Relaxed point defects in BiNbO4 (Pnna)

Each is one defect in a periodic cell, named by the atoms that it adds and removes. Nearby atoms may have rearranged, and its site needn't be the most stable one. Unless it was free, the lattice is the bulk crystal's, which may come from another functional.

Sn in place of one Bi atom (Bi31Nb32O128Sn, charge -1), relaxed in r2SCAN:
192
Lattice="11.4203 0 10.0313 -11.4203 0 10.0313 0 -11.728 10.0313" pbc="T T T"
Bi 4.233 -0.02 3.875
O -3.287 -1.153 4.589
O 2.401 -1.185 4.634
O -2.037 -3.625 4.982
O 0.821 -3.652 5.095
O -0.44 -1.16 5.421
Bi -4.259 -0.001 6.121
Bi 1.428 0 6.143
Nb -0.857 -2.935 6.27
Bi 1.415 -5.873 6.42
O -0.461 -4.704 7.136
O -4.901 -2.233 7.498
O 0.803 -2.228 7.509
O -2.048 -2.237 7.552
O 3.661 -2.241 7.559
O 0.433 -7.038 7.939
O -3.313 -4.709 7.938
O 2.397 -4.713 7.947
Bi -1.429 -5.884 8.647
Nb 0.867 -8.828 8.793
Nb -3.717 -2.932 8.776
Nb 1.993 -2.935 8.78
Bi -7.163 -0.004 8.927
Bi -1.429 -0.002 8.913
Bi 4.287 -0.002 8.913
Bi 10.023 0.001 8.926
O 0.468 -10.579 9.61
O -9.026 -1.154 9.614
O -3.312 -1.158 9.626
O 2.406 -1.159 9.625
O 8.113 -1.161 9.624
O -0.796 -8.116 10.018
O 2.055 -8.071 10.039
O -7.764 -3.62 10.019
O -2.052 -3.626 10.008
O 3.659 -3.629 10.012
O -4.909 -3.617 10.062
O 0.806 -3.617 10.068
O 6.51 -3.622 10.058
O -0.456 -1.154 10.444
O 5.259 -1.156 10.443
O -6.186 -1.145 10.472
Bi 1.428 0 11.15
Bi 7.146 -0.003 11.153
Nb -1.99 -8.797 11.298
Nb 3.721 -8.798 11.264
Nb -6.575 -2.934 11.299
Nb -0.866 -2.932 11.288
Nb 4.848 -2.929 11.288
Bi -4.282 -5.864 11.419
Bi 1.436 -5.867 11.416
Bi 7.138 -5.865 11.421
O -2.402 -7.014 12.126
O 3.337 -6.973 12.073
O -6.161 -4.713 12.132
O -0.456 -4.693 12.137
O 5.271 -4.692 12.14
O -3.665 -9.493 12.507
O 4.912 -9.495 12.542
O 2.087 -9.356 12.542
O -4.901 -2.234 12.513
O 0.803 -2.225 12.516
O 6.514 -2.227 12.515
O 9.36 -2.241 12.543
O -0.821 -9.45 12.615
O -10.658 -2.373 12.553
O -7.747 -2.285 12.615
O -2.052 -2.231 12.57
O 3.66 -2.228 12.567
O -5.253 -7.03 12.942
O 6.16 -7.026 12.945
O -3.313 -4.702 12.946
O 2.402 -4.694 12.944
O 0.458 -6.994 12.968
O -9.027 -4.738 12.973
O 8.112 -4.708 12.951
Bi 4.28 -5.866 13.644
Bi -7.14 -5.873 13.663
Bi -1.427 -5.859 13.663
Nb -4.846 -8.797 13.794
Nb 0.868 -8.772 13.812
Nb 6.565 -8.807 13.786
Nb -9.433 -2.956 13.814
Nb -3.718 -2.932 13.795
Nb 1.99 -2.929 13.792
Nb 7.711 -2.922 13.787
Bi -1.373 -11.711 13.905
Bi -1.432 -0.001 13.929
Bi 4.291 -0.003 13.929
O -5.25 -10.573 14.636
O 6.146 -10.58 14.617
O -3.311 -1.159 14.641
O 2.407 -1.157 14.641
O 0.459 -10.547 14.66
O -6.516 -8.109 15.014
O -0.807 -8.06 15.044
O 4.895 -8.108 15.011
O -7.756 -3.674 15.048
O -2.047 -3.625 15.017
O 3.665 -3.623 15.015
O -3.659 -8.102 15.072
O 2.039 -8.075 15.117
O 7.748 -8.109 15.072
O -4.905 -3.625 15.076
O 0.805 -3.624 15.074
O 6.529 -3.618 15.077
O -2.386 -10.56 15.434
O 3.295 -10.567 15.447
O -6.179 -1.168 15.44
O -0.454 -1.156 15.458
O 5.267 -1.156 15.457
Bi -4.305 -0.001 16.153
Bi 1.429 0.001 16.169
Nb -7.702 -8.8 16.305
Nb -1.99 -8.794 16.303
Nb 3.714 -8.796 16.301
Nb 9.425 -8.801 16.297
Nb -6.574 -2.937 16.304
Nb -0.863 -2.93 16.305
Nb 4.852 -2.93 16.297
Bi -4.282 -5.864 16.432
Bi 7.138 -5.864 16.435
Bi 1.441 -5.854 16.451
O -8.108 -7.024 17.143
O 9.014 -7.025 17.14
O -0.454 -4.703 17.148
O 5.264 -4.703 17.145
O -2.412 -7.024 17.152
O 3.318 -7.023 17.16
O -6.151 -4.704 17.158
O -9.37 -9.492 17.513
O -3.661 -9.497 17.521
O 2.052 -9.497 17.534
O 7.756 -9.493 17.524
O -4.904 -2.23 17.525
O 0.803 -2.234 17.522
O -6.514 -9.495 17.579
O -0.805 -9.493 17.585
O 4.905 -9.496 17.579
O 10.609 -9.493 17.576
O -2.052 -2.238 17.58
O 3.666 -2.241 17.578
O -5.255 -7.028 17.953
O 0.456 -7.02 17.972
O 6.166 -7.023 17.965
O -3.312 -4.704 17.956
O 2.42 -4.695 17.974
Bi -7.132 -5.876 18.679
Bi -1.435 -5.856 18.679
Bi 4.282 -5.847 18.679
Nb -4.846 -8.799 18.809
Nb 0.863 -8.794 18.81
Nb 6.574 -8.797 18.807
Nb -3.718 -2.93 18.81
Nb 1.989 -2.9 18.825
O -5.255 -10.571 19.652
O 0.452 -10.573 19.651
O 6.17 -10.574 19.653
O -6.499 -8.082 20.02
O -0.803 -8.105 20.04
O 4.909 -8.107 20.036
O -2.063 -3.652 20.021
O -3.653 -8.104 20.085
O 2.051 -8.109 20.094
O 7.767 -8.109 20.087
O 0.806 -3.655 20.08
O -8.124 -10.521 20.437
O -0.443 -1.209 20.441
O -2.404 -10.572 20.47
O 3.31 -10.574 20.471
O 9.042 -10.583 20.497
Sn -9.988 -11.725 21.178
Bi -4.29 -11.725 21.185
Nb -1.991 -8.802 21.319
Nb 3.722 -8.799 21.319
Nb -0.865 -2.932 21.295
Bi 1.418 -5.86 21.448
O -0.481 -4.757 22.106
O -2.415 -7.037 22.167
O 3.314 -7.035 22.163
O -3.659 -9.501 22.541
O 2.052 -9.502 22.542
O -0.804 -9.506 22.595
O 4.907 -9.502 22.598
O 0.45 -7.04 22.971
Bi -1.425 -5.866 23.674
Nb 0.866 -8.8 23.822
O 0.451 -10.574 24.669
O -0.808 -8.111 25.044
O 2.053 -8.102 25.099
O -2.413 -10.572 25.484
O 3.309 -10.572 25.484

Sn in place of one Bi atom (Bi31Nb32O128Sn, charge +1), relaxed in r2SCAN:
192
Lattice="11.4203 0 10.0313 -11.4203 0 10.0313 0 -11.728 10.0313" pbc="T T T"
O 1.075 -1.663 2.421
Bi -1.423 -0.023 3.913
O -3.316 -1.157 4.625
O 2.468 -1.167 4.729
O 0.749 -3.504 4.876
O -2.069 -3.642 5.019
O -0.464 -1.139 5.484
Bi 1.43 -0.001 6.207
Nb -0.863 -2.924 6.273
Bi 1.463 -5.889 6.404
O -0.417 -4.708 7.073
O 0.83 -2.27 7.482
O -4.904 -2.241 7.507
O -2.038 -2.247 7.57
O 3.674 -2.235 7.561
O 0.493 -7.02 7.944
O -3.292 -4.705 7.935
O 2.421 -4.708 7.934
Bi -1.404 -5.842 8.628
Nb 0.854 -8.807 8.787
Nb -3.711 -2.932 8.781
Nb 2.003 -2.938 8.791
Bi -7.162 -0.032 8.942
Bi -1.424 -0.002 8.926
Bi 4.287 -0.002 8.927
O -3.293 -1.163 9.63
O 2.4 -1.161 9.63
O 8.135 -1.156 9.635
O 0.481 -10.565 9.696
O -9.035 -1.166 9.708
O -0.807 -8.09 10.01
O -7.749 -3.643 10.012
O -2.036 -3.635 10.014
O 3.683 -3.624 9.995
O 2.028 -8.185 10.127
O -4.883 -3.645 10.067
O 0.813 -3.647 10.058
O 6.538 -3.63 10.075
O -6.124 -1.186 10.411
O -0.443 -1.167 10.452
O 5.258 -1.161 10.455
O 11.004 -1.022 10.561
Bi -4.273 -0.003 11.151
Nb 3.697 -8.862 11.282
Nb -2.017 -8.787 11.275
Nb -6.542 -2.942 11.277
Nb -0.847 -2.944 11.292
Nb 4.864 -2.95 11.296
Bi -4.28 -5.863 11.423
Bi 1.407 -5.907 11.439
Bi 7.14 -5.864 11.424
O -2.421 -7.025 12.135
O -6.138 -4.701 12.141
O -0.438 -4.739 12.133
O 5.229 -4.748 12.117
O 3.205 -7.187 12.246
O 1.783 -10.073 12.447
O -3.708 -9.479 12.486
O 0.828 -2.265 12.512
O 6.536 -2.252 12.508
O -4.852 -2.247 12.492
O -0.909 -9.533 12.593
O 4.834 -9.518 12.637
O -2.017 -2.259 12.588
O 3.678 -2.272 12.586
O -7.654 -2.204 12.599
O 9.445 -2.216 12.642
O 0.408 -7.128 12.889
O 6.15 -7.044 12.936
O 8.126 -4.69 12.943
O -8.971 -4.606 12.898
O -5.271 -7.011 12.963
O 2.394 -4.756 12.967
O -3.29 -4.72 12.968
Bi -1.424 -5.894 13.653
Bi 4.266 -5.924 13.665
Bi -7.137 -5.837 13.655
Nb 0.813 -8.906 13.756
Nb -4.853 -8.785 13.799
Nb 6.571 -8.8 13.809
Nb 2.008 -2.954 13.797
Nb -3.706 -2.943 13.8
Nb 7.709 -2.93 13.811
Nb -9.376 -2.825 13.758
Bi 4.283 -11.709 13.945
Bi -1.42 -0.002 13.931
Bi 4.285 -0.001 13.93
O -5.268 -10.564 14.641
O -3.288 -1.168 14.646
O 2.406 -1.17 14.634
O 6.179 -10.575 14.651
O 0.393 -10.568 14.755
O 2.113 -8.228 14.897
O -0.751 -8.162 15
O -6.512 -8.089 15.036
O 4.929 -8.092 15.045
O -7.807 -3.574 15.006
O -2.045 -3.644 15.039
O 3.657 -3.647 15.048
O -3.64 -8.093 15.064
O 7.773 -8.106 15.075
O -4.917 -3.632 15.071
O 0.821 -3.629 15.098
O 6.508 -3.62 15.082
O -2.429 -10.565 15.462
O 3.324 -10.591 15.514
O -6.131 -1.163 15.466
O -0.445 -1.163 15.458
O 5.247 -1.161 15.467
Bi -4.295 -11.72 16.172
Bi -4.264 -0.007 16.172
Nb -7.696 -8.798 16.306
Nb -1.977 -8.815 16.289
Nb 3.723 -8.807 16.303
Nb 9.434 -8.794 16.31
Nb -6.583 -2.915 16.29
Nb -0.864 -2.93 16.307
Nb 4.846 -2.935 16.312
Bi 7.14 -5.863 16.446
Bi 1.397 -5.833 16.435
Bi -4.279 -5.862 16.459
O -2.381 -7.025 17.127
O 3.279 -7.017 17.096
O -6.175 -4.7 17.133
O -8.109 -7.026 17.162
O 9.024 -7.023 17.155
O -0.45 -4.7 17.167
O 5.257 -4.702 17.163
O -3.646 -9.487 17.541
O 2.029 -9.453 17.507
O 7.761 -9.483 17.531
O -4.914 -2.238 17.548
O -9.364 -9.495 17.552
O -6.509 -9.489 17.587
O -0.815 -9.496 17.589
O 4.897 -9.483 17.598
O 10.618 -9.504 17.61
O -2.054 -2.241 17.588
O 0.801 -2.229 17.564
O 3.658 -2.226 17.613
O -5.261 -7.024 17.993
O 0.437 -7.022 17.961
O 6.15 -7.026 17.962
O -3.3 -4.707 17.999
O 2.362 -4.71 17.981
Bi -1.424 -5.899 18.676
Bi 4.262 -5.89 18.659
Bi -7.136 -5.832 18.676
Nb -4.84 -8.812 18.807
Nb 0.857 -8.788 18.821
Nb 6.571 -8.795 18.811
Nb -3.718 -2.915 18.809
Nb 2.007 -2.919 18.821
Bi 10.026 -11.697 18.972
O -5.271 -10.574 19.662
O 0.464 -10.569 19.656
O 6.156 -10.566 19.657
O -0.82 -8.107 20.023
O 4.898 -8.096 20.042
O -6.542 -8.163 20.089
O -3.674 -8.096 20.099
O 2.05 -8.078 20.083
O 7.746 -8.077 20.091
O -2.011 -3.564 20.09
O 0.836 -3.539 20.167
O 8.981 -10.537 20.432
O -2.398 -10.565 20.481
O 3.303 -10.559 20.478
O -8.145 -10.698 20.58
Sn -9.991 -11.726 21.123
Bi 1.431 -11.726 21.188
Bi 7.135 -11.723 21.182
Nb -2.002 -8.781 21.326
Nb 3.708 -8.785 21.323
Nb -0.832 -2.867 21.318
Bi 1.454 -5.82 21.471
O -2.367 -6.981 22.144
O 3.3 -6.988 22.16
O -0.345 -4.541 22.282
O -3.677 -9.474 22.533
O 2.031 -9.461 22.537
O -0.817 -9.461 22.613
O 4.878 -9.474 22.616
O 0.463 -6.975 22.992
Bi -1.407 -5.81 23.697
Nb 0.854 -8.773 23.827
O 0.458 -10.559 24.664
O -0.796 -8.085 25.076
O 2.044 -8.093 25.12
O -2.388 -10.565 25.493
O 3.307 -10.564 25.483
Bi 1.432 -11.726 26.184

Sn in place of one Bi atom (Bi31Nb32O128Sn, atomic moments summing to 0.8 μB), relaxed in r2SCAN:
192
Lattice="11.4203 0 10.0313 -11.4203 0 10.0313 0 -11.728 10.0313" pbc="T T T"
Bi 4.261 -0.011 3.885
O -3.298 -1.156 4.598
O 2.418 -1.174 4.643
O -2.047 -3.628 4.988
O 0.803 -3.621 5.036
O -0.446 -1.154 5.43
Bi -4.27 0 6.127
Bi 1.429 0.001 6.149
Nb -0.86 -2.927 6.266
Bi 1.431 -5.854 6.398
O -0.449 -4.701 7.111
O -4.904 -2.235 7.5
O 0.809 -2.237 7.5
O -2.048 -2.237 7.552
O 3.665 -2.239 7.561
O 0.449 -7.019 7.922
O -3.308 -4.706 7.931
O 2.402 -4.708 7.938
Bi -1.429 -5.86 8.636
Nb 0.861 -8.784 8.771
Nb -3.716 -2.931 8.777
Nb 1.995 -2.932 8.78
Bi -7.138 -0.011 8.926
Bi -1.427 0 8.915
Bi 4.285 -0.002 8.916
O 0.459 -10.557 9.626
O -9.014 -1.173 9.635
O -3.305 -1.16 9.625
O 2.405 -1.16 9.627
O 8.127 -1.156 9.635
O -0.803 -8.1 10.007
O -7.752 -3.637 10.005
O -2.045 -3.63 10.004
O 3.666 -3.631 10.006
O 2.047 -8.095 10.053
O -4.899 -3.627 10.063
O 0.81 -3.627 10.065
O 6.53 -3.622 10.069
O -0.452 -1.158 10.445
O 5.26 -1.159 10.444
O -6.161 -1.161 10.452
Bi -4.279 -0.005 11.156
Bi 1.428 0.001 11.153
Nb -1.995 -8.79 11.288
Nb 3.694 -8.814 11.292
Nb -6.569 -2.94 11.288
Nb -0.861 -2.933 11.286
Nb 4.852 -2.935 11.286
Bi -4.282 -5.863 11.42
Bi 1.42 -5.866 11.424
Bi 7.138 -5.865 11.422
O 3.288 -7.051 12.148
O -2.405 -7.015 12.127
O -6.156 -4.71 12.134
O -0.45 -4.706 12.134
O 5.256 -4.711 12.131
O -3.672 -9.485 12.502
O 2.006 -9.545 12.485
O -10.581 -2.182 12.507
O -4.894 -2.24 12.51
O 0.81 -2.237 12.514
O 6.521 -2.234 12.512
O -0.839 -9.476 12.597
O 4.885 -9.5 12.569
O -7.732 -2.261 12.596
O -2.045 -2.241 12.572
O 3.666 -2.242 12.569
O 9.386 -2.236 12.568
O -5.259 -7.023 12.948
O 0.446 -7.03 12.945
O 6.156 -7.031 12.941
O 8.115 -4.704 12.948
O -9.015 -4.705 12.955
O -3.307 -4.708 12.954
O 2.404 -4.713 12.951
Bi -7.137 -5.864 13.663
Bi -1.428 -5.867 13.661
Bi 4.28 -5.875 13.658
Nb -4.847 -8.792 13.795
Nb 0.857 -8.808 13.786
Nb 6.569 -8.802 13.793
Nb -9.422 -2.921 13.791
Nb -3.717 -2.935 13.797
Nb 1.996 -2.934 13.793
Nb 7.708 -2.927 13.792
Bi -1.399 -11.719 13.913
Bi -1.426 -0.002 13.93
Bi 4.287 -0.001 13.927
O -5.255 -10.57 14.635
O 6.158 -10.576 14.626
O -3.304 -1.161 14.641
O 2.407 -1.161 14.638
O 0.445 -10.561 14.664
O -6.516 -8.103 15.02
O -0.798 -8.094 15.028
O 4.905 -8.104 15.015
O -7.761 -3.642 15.034
O -2.046 -3.631 15.024
O 3.667 -3.632 15.019
O -3.659 -8.097 15.076
O 2.056 -8.108 15.052
O 7.755 -8.104 15.071
O -4.902 -3.628 15.083
O 0.812 -3.624 15.08
O 6.522 -3.621 15.077
O -2.397 -10.563 15.446
O 3.303 -10.572 15.455
O -6.164 -1.163 15.454
O -0.448 -1.158 15.458
O 5.261 -1.158 15.457
Bi -4.291 0 16.16
Nb -7.703 -8.797 16.302
Nb -1.989 -8.797 16.301
Nb 3.718 -8.802 16.297
Nb 9.427 -8.798 16.3
Nb -6.573 -2.933 16.304
Nb -0.861 -2.932 16.302
Nb 4.85 -2.931 16.299
Bi 1.425 -5.871 16.43
Bi 7.137 -5.864 16.433
Bi -4.282 -5.864 16.451
O -8.114 -7.021 17.142
O 3.306 -7.024 17.134
O 9.017 -7.02 17.138
O -0.448 -4.705 17.148
O 5.261 -4.704 17.145
O -2.402 -7.023 17.153
O -6.159 -4.704 17.16
O -9.376 -9.488 17.522
O -3.663 -9.493 17.529
O 2.048 -9.486 17.525
O 7.759 -9.489 17.525
O -4.899 -2.233 17.536
O 0.807 -2.236 17.537
O -6.519 -9.499 17.581
O -0.808 -9.495 17.586
O 4.904 -9.495 17.579
O 10.61 -9.494 17.584
O -2.047 -2.233 17.581
O 3.662 -2.239 17.586
O -5.264 -7.029 17.974
O 0.452 -7.024 17.963
O 6.161 -7.025 17.958
O -3.302 -4.705 17.979
O 2.402 -4.712 17.96
Bi -7.143 -5.869 18.678
Bi -1.423 -5.863 18.677
Bi 4.282 -5.869 18.667
Nb -4.852 -8.805 18.811
Nb 0.862 -8.796 18.81
Nb 6.573 -8.796 18.808
Nb -3.71 -2.925 18.813
Nb 1.998 -2.941 18.805
Bi 10.002 -11.72 18.958
O -5.264 -10.578 19.661
O 0.455 -10.571 19.652
O 6.165 -10.571 19.651
O -6.54 -8.14 20.034
O -0.809 -8.103 20.033
O 4.903 -8.103 20.031
O -2.015 -3.594 20.032
O -3.67 -8.103 20.093
O 2.048 -8.098 20.089
O 7.759 -8.097 20.088
O 0.821 -3.625 20.101
O -8.162 -10.607 20.49
O -2.404 -10.568 20.471
O 3.307 -10.568 20.472
O 9.018 -10.564 20.475
O -0.398 -1.116 20.501
Sn -9.988 -11.721 21.023
Bi 7.138 -11.723 21.185
Nb -1.995 -8.795 21.317
Nb 3.718 -8.795 21.318
Nb -0.835 -2.914 21.324
Bi 1.435 -5.858 21.455
O -2.398 -7.016 22.157
O 3.309 -7.019 22.16
O -0.433 -4.677 22.182
O -3.667 -9.491 22.537
O 2.046 -9.487 22.539
O -0.81 -9.492 22.598
O 4.901 -9.492 22.599
O 0.449 -7.018 22.976
Bi -1.425 -5.856 23.689
Nb 0.861 -8.791 23.823
O 0.454 -10.568 24.666
O -0.809 -8.102 25.048
O 2.048 -8.097 25.103
O -2.404 -10.568 25.484
O 3.307 -10.567 25.481
Bi 1.431 -11.725 26.193

Pd in place of one Bi atom (Bi15Nb16O64Pd, charge -1), loosely relaxed in r2SCAN:
96
Lattice="11.4203 0 0 5.7101 0 -10.0313 0 11.728 0" pbc="T T T"
O 13.424 3.629 -9.983
O 7.718 3.692 -10.007
O 6.573 8.036 -9.976
O 12.288 8.112 -9.95
Pd 7.151 11.714 -9.872
O 8.85 1.13 -9.803
O 16.86 10.582 -9.786
O 14.655 1.194 -9.595
O 11.058 10.538 -9.573
Bi 12.861 0.012 -8.856
Nb 9.344 2.86 -8.827
Nb 15.138 2.958 -8.776
Nb 10.549 8.773 -8.779
Nb 16.347 8.851 -8.824
Bi 7.135 5.865 -8.668
Bi 12.843 5.876 -8.63
O 9.061 4.694 -8.017
O 5.214 7.026 -8.002
O 14.689 4.703 -7.896
O 10.999 7.027 -7.89
O 10.588 2.167 -7.603
O 13.45 2.251 -7.557
O 15.094 9.53 -7.594
O 7.783 2.32 -7.506
O 6.473 9.4 -7.472
O 12.219 9.474 -7.518
O 4.854 2.305 -7.433
O 9.408 9.394 -7.424
O 6.158 4.723 -7.114
O 11.85 4.683 -7.139
O 8.09 6.983 -7.082
O 13.826 7.032 -7.105
Bi 9.972 5.809 -6.431
Bi 4.294 5.897 -6.426
Nb 6.554 2.942 -6.277
Nb 12.255 2.923 -6.277
Nb 7.723 8.786 -6.266
Nb 13.44 8.813 -6.273
Bi 4.348 0.022 -6.158
Bi 9.94 11.706 -6.158
O 11.844 1.137 -5.473
O 13.863 10.592 -5.464
O 6.16 1.181 -5.392
O 8.124 10.546 -5.387
O 10.547 3.586 -5.111
O 3.73 8.132 -5.086
O 13.416 3.599 -4.979
O 4.875 3.663 -5.004
O 7.707 3.66 -4.95
O 9.407 8.053 -4.989
O 6.584 8.093 -4.902
O 12.297 8.152 -4.936
O 3.296 1.174 -4.648
O 8.997 1.161 -4.62
O 5.274 10.579 -4.593
O 10.974 10.568 -4.62
Bi 7.144 0.004 -3.877
Bi 12.852 0.007 -3.944
Nb 3.705 2.92 -3.751
Nb 9.377 2.95 -3.772
Nb 4.896 8.783 -3.762
Nb 10.573 8.812 -3.75
Bi 7.133 5.874 -3.631
Bi 12.844 5.877 -3.606
O 3.26 4.672 -2.896
O 9.036 4.742 -2.938
O 5.243 7.006 -2.899
O 11.02 7.073 -2.866
O 1.99 2.207 -2.497
O 4.902 2.18 -2.507
O 7.75 2.229 -2.518
O 10.586 2.28 -2.503
O 3.682 9.457 -2.483
O 6.511 9.527 -2.472
O 9.375 9.533 -2.489
O 12.284 9.54 -2.458
O 6.17 4.679 -2.106
O 11.839 4.727 -2.095
O 2.426 6.999 -2.077
O 8.092 7.047 -2.091
Bi 4.276 5.825 -1.362
Bi 9.987 5.892 -1.37
Nb 6.54 2.925 -1.234
Nb 0.812 2.957 -1.237
Nb 2.048 8.775 -1.221
Nb 7.736 8.81 -1.224
Bi 9.943 0.073 -1.1
Bi 4.358 11.631 -1.098
O 6.152 1.127 -0.384
O 8.161 10.585 -0.355
O 0.145 1.439 -0.168
O 4.839 3.545 -0.097
O 9.442 8.148 -0.087
O 2.748 10.254 -0.102
O 10.534 3.796 -0.02
O 3.761 7.906 -0.028

Pd in place of one Bi atom (Bi15Nb16O64Pd, charge +1), loosely relaxed in r2SCAN:
96
Lattice="11.4203 0 0 5.7101 0 -10.0313 0 11.728 0" pbc="T T T"
O 13.444 3.629 -9.988
O 6.55 8.055 -10.015
O 12.268 8.111 -9.957
O 8.858 1.087 -9.691
O 16.845 10.641 -9.66
Pd 7.144 0 -9.561
O 14.698 1.159 -9.6
O 10.999 10.576 -9.573
Bi 12.857 0.006 -8.842
Nb 9.355 2.903 -8.788
Nb 16.336 8.817 -8.789
Nb 15.129 2.926 -8.745
Nb 10.569 8.797 -8.743
Bi 7.135 5.869 -8.639
Bi 12.843 5.867 -8.631
O 9.045 4.696 -7.982
O 5.226 7.027 -7.974
O 14.731 4.711 -7.942
O 10.954 7.012 -7.934
O 10.602 2.214 -7.584
O 13.454 2.244 -7.565
O 15.076 9.493 -7.586
O 7.763 2.295 -7.546
O 6.485 9.422 -7.495
O 12.22 9.483 -7.525
O 4.855 2.269 -7.425
O 9.402 9.433 -7.426
O 6.156 4.713 -7.108
O 11.866 4.696 -7.114
O 8.095 6.993 -7.075
O 13.81 7.016 -7.09
Bi 9.974 5.835 -6.412
Bi 4.289 5.874 -6.415
Nb 6.574 2.933 -6.266
Nb 12.265 2.926 -6.271
Nb 7.708 8.796 -6.254
Nb 13.436 8.805 -6.265
Bi 4.36 0.003 -6.16
Bi 9.93 11.723 -6.157
O 11.849 1.137 -5.492
O 13.866 10.583 -5.477
O 6.174 1.172 -5.398
O 8.121 10.55 -5.384
O 10.592 3.592 -5.063
O 3.706 8.124 -5.068
O 7.749 3.638 -4.969
O 13.441 3.598 -4.971
O 4.909 3.659 -5
O 9.389 8.05 -4.997
O 6.561 8.103 -4.909
O 12.283 8.142 -4.927
O 3.309 1.174 -4.667
O 10.971 10.558 -4.651
O 9.011 1.16 -4.593
O 5.272 10.575 -4.578
Bi 12.852 0.002 -3.965
Bi 7.145 0.006 -3.875
Nb 3.731 2.901 -3.774
Nb 4.868 8.793 -3.75
Nb 10.55 8.827 -3.771
Nb 9.412 2.938 -3.746
Bi 12.842 5.87 -3.703
Bi 7.131 5.874 -3.642
O 3.26 4.661 -2.904
O 9.031 4.732 -2.931
O 5.245 7.008 -2.905
O 11.021 7.079 -2.876
O 2.024 2.151 -2.49
O 4.908 2.165 -2.5
O 7.758 2.238 -2.511
O 10.616 2.224 -2.473
O 3.645 9.487 -2.477
O 6.496 9.52 -2.465
O 9.36 9.546 -2.497
O 12.238 9.599 -2.455
O 11.854 4.731 -2.165
O 6.147 4.689 -2.107
O 2.405 6.986 -2.149
O 8.112 7.036 -2.095
Bi 4.293 5.782 -1.395
Bi 9.969 5.938 -1.394
Nb 0.859 3.037 -1.322
Nb 1.997 8.696 -1.32
Nb 6.561 2.934 -1.233
Nb 7.713 8.802 -1.229
Bi 4.385 11.722 -1.118
Bi 9.918 11.717 -1.112
O 6.154 1.145 -0.372
O 8.151 10.568 -0.35
O 0.32 1.322 -0.212
O 2.549 10.402 -0.203
O 4.824 3.561 -0.106
O 9.462 8.142 -0.105
O 10.623 3.581 -0.032
O 2.036 3.689 -0.016
O 3.664 8.141 -0.037

Pd in place of one Bi atom (Bi15Nb16O64Pd, charge -3), loosely relaxed in r2SCAN:
96
Lattice="11.4203 0 0 5.7101 0 -10.0313 0 11.728 0" pbc="T T T"
O 7.827 3.647 -10.022
O 16.421 3.583 -9.952
O 6.571 8.088 -9.955
O 10.74 3.613 -9.923
O 12.29 8.104 -9.941
O 9.148 1.222 -9.703
O 14.839 1.116 -9.591
O 10.983 10.574 -9.578
O 16.752 10.579 -9.48
Bi 12.917 0.01 -8.932
Nb 9.417 2.87 -8.826
Nb 15.116 2.944 -8.781
Nb 10.566 8.781 -8.79
Nb 16.299 8.78 -8.819
Bi 7.125 5.833 -8.668
Bi 12.769 5.865 -8.681
Pd 6.562 0.287 -8.352
O 14.649 4.712 -7.997
O 5.181 6.937 -8.016
O 10.9 6.975 -7.956
O 8.931 4.642 -7.901
O 13.319 2.248 -7.738
O 15.035 9.433 -7.576
O 7.589 2.036 -7.548
O 9.345 9.382 -7.501
O 12.175 9.453 -7.507
O 10.473 2.215 -7.377
O 6.415 9.253 -7.387
O 4.698 2.328 -7.299
O 6.114 4.664 -7.18
O 11.81 4.677 -7.157
O 8.06 6.947 -7.068
O 13.748 6.975 -7.125
Bi 4.694 0.054 -6.451
Bi 9.931 5.799 -6.404
Bi 4.203 5.856 -6.449
Nb 12.269 2.924 -6.316
Nb 6.59 2.982 -6.255
Nb 13.433 8.818 -6.267
Bi 9.976 0.013 -6.192
Nb 7.747 8.762 -6.234
O 11.926 1.127 -5.495
O 13.845 10.505 -5.435
O 8.149 10.56 -5.429
O 6.156 1.261 -5.252
O 13.572 3.611 -5.165
O 3.783 8.052 -5.181
O 7.904 3.703 -5.148
O 9.469 8.035 -5.078
O 10.716 3.617 -4.983
O 5.032 3.716 -4.951
O 12.311 8.1 -4.914
O 6.669 8.057 -4.815
O 5.392 10.536 -4.688
O 3.37 1.18 -4.645
O 9.052 1.166 -4.634
O 10.983 10.57 -4.644
Bi 12.96 0.014 -3.98
Bi 7.197 11.713 -3.873
Nb 3.749 2.885 -3.817
Nb 9.435 2.951 -3.766
Nb 4.877 8.828 -3.848
Nb 10.587 8.827 -3.78
Bi 7.065 5.899 -3.621
Bi 12.795 5.856 -3.603
O 3.273 4.722 -2.997
O 9.017 4.73 -2.966
O 5.222 7.039 -2.912
O 10.951 7.054 -2.864
O 2.022 2.319 -2.651
O 7.685 2.3 -2.678
O 3.596 9.46 -2.649
O 9.286 9.484 -2.586
O 12.139 9.553 -2.467
O 4.856 2.271 -2.416
O 10.553 2.279 -2.439
O 6.435 9.517 -2.444
O 6.13 4.725 -2.056
O 2.375 7.034 -2.127
O 8.066 7.02 -2.099
O 11.833 4.715 -2.049
Bi 4.186 5.882 -1.433
Bi 9.967 5.859 -1.393
Nb 6.563 2.932 -1.285
Nb 7.711 8.816 -1.259
Nb 0.895 2.869 -1.239
Nb 1.994 8.888 -1.229
Bi 4.257 11.67 -1.101
Bi 10.192 11.694 -1.057
O 0.539 1.15 -0.552
O 6.284 1.137 -0.457
O 2.505 10.517 -0.472
O 8.168 10.543 -0.405
O 7.872 3.606 -0.108
O 3.733 8.092 -0.107
O 9.45 8.116 -0.143
